Relaxed structures: β-Al0.5In0.25Ga1.25O3/β-Al0.5Ga1.5O3 on β-Al0.75Ga1.25O3(−201)

Each layer is strained to the substrate's lattice, and an alloy is one ordered cell. In a superlattice, the layers' middles were held while the interfaces relaxed.

A superlattice of the two layers (Al12Ga33In3O72), relaxed in r2SCAN:
120
Lattice="14.5304 0 0 0 2.991 0 5.897 0 28.3285" pbc="T T T"
O 3.266 0 0.946
O 5.592 1.496 0.943
O 12.88 0 1.019
O 10.496 1.496 0.998
O 8.071 0 1.197
O 0.912 1.496 1.214
Ga 14.542 0 1.785
Ga 7.213 1.496 1.803
Ga 3.4 0 2.806
Ga 10.667 1.496 2.861
O 2.551 1.496 3.441
O 9.779 0 3.45
O 5.064 0 3.592
O 14.61 0 3.663
O 7.454 1.496 3.661
O 12.296 1.496 3.702
Ga 5.715 1.496 4.632
Al 8.381 0 4.664
Al 12.941 0 4.655
Ga 1.064 1.496 4.69
O 9.017 1.496 5.634
O 1.718 0 5.721
O 6.714 0 5.652
O 13.857 1.496 5.677
O 11.533 0 5.868
O 4.251 1.496 5.898
Ga 3.374 0 6.491
Ga 10.654 1.496 6.461
Ga 6.812 0 7.509
Ga 14.062 1.496 7.54
O 13.184 0 8.132
O 5.935 1.496 8.103
O 3.472 0 8.349
O 8.468 0 8.28
O 10.86 1.496 8.324
O 15.7 1.496 8.366
Al 11.76 0 9.32
Al 16.335 0 9.336
Ga 4.465 1.496 9.331
Ga 9.122 1.496 9.311
O 10.091 0 10.331
O 2.736 1.496 10.301
O 12.388 1.496 10.281
O 5.097 0 10.418
O 14.939 0 10.551
O 7.625 1.496 10.55
Ga 14.02 1.496 11.081
Ga 6.772 0 11.18
Ga 3.125 1.496 12.115
Ga 10.138 0 12.196
O 16.81 0 12.717
O 9.258 1.496 12.79
O 14.072 1.496 12.932
O 6.962 0 13.034
O 11.755 0 13.015
O 4.696 1.496 13.043
Al 5.301 0 14.014
In 15.183 0 14.016
Al 7.884 1.496 14.016
Ga 12.381 1.496 14.058
O 8.482 0 15.021
O 6.228 1.496 14.972
O 13.308 0 15.118
O 3.905 0 15.261
O 10.925 1.496 15.294
O 15.856 1.496 15.285
Ga 10.094 0 15.916
Ga 17.557 1.496 15.877
Ga 6.499 1.496 16.806
Ga 13.576 0 16.97
O 5.656 0 17.43
O 12.7 1.496 17.552
O 8.104 1.496 17.667
O 17.464 1.496 17.728
O 10.419 0 17.754
O 15.161 0 17.871
Al 11.323 1.496 18.74
In 4.052 0 18.795
Ga 8.697 0 18.751
Al 15.784 1.496 18.82
O 9.671 1.496 19.727
O 11.92 0 19.766
O 16.677 0 19.85
O 7.242 0 20.022
O 14.396 1.496 20.04
O 4.703 1.496 20.066
Ga 13.545 0 20.645
Ga 6.4 1.496 20.671
Ga 9.907 1.496 21.563
Ga 16.972 0 21.706
O 9.043 0 22.172
O 16.116 1.496 22.324
O 13.828 0 22.51
O 6.334 1.496 22.513
O 11.496 1.496 22.451
O 18.559 0 22.634
Ga 12.111 0 23.51
Al 14.734 1.496 23.538
In 7.482 0 23.582
Al 19.183 1.496 23.585
O 15.343 0 24.516
O 5.574 0 24.615
O 13.063 1.496 24.556
O 10.638 0 24.775
O 17.823 1.496 24.826
O 8.136 1.496 24.864
Ga 16.949 0 25.399
Ga 9.842 1.496 25.482
Ga 13.129 1.496 26.435
Ga 5.919 0 26.46
O 12.231 0 27.043
O 19.594 1.496 27.075
O 14.774 1.496 27.233
O 17.147 0 27.268
O 9.908 1.496 27.337
O 7.54 0 27.354
Al 10.845 0 28.316
Ga 15.433 0 28.283
Al 8.197 1.496 28.283
Ga 18.122 1.496 28.299
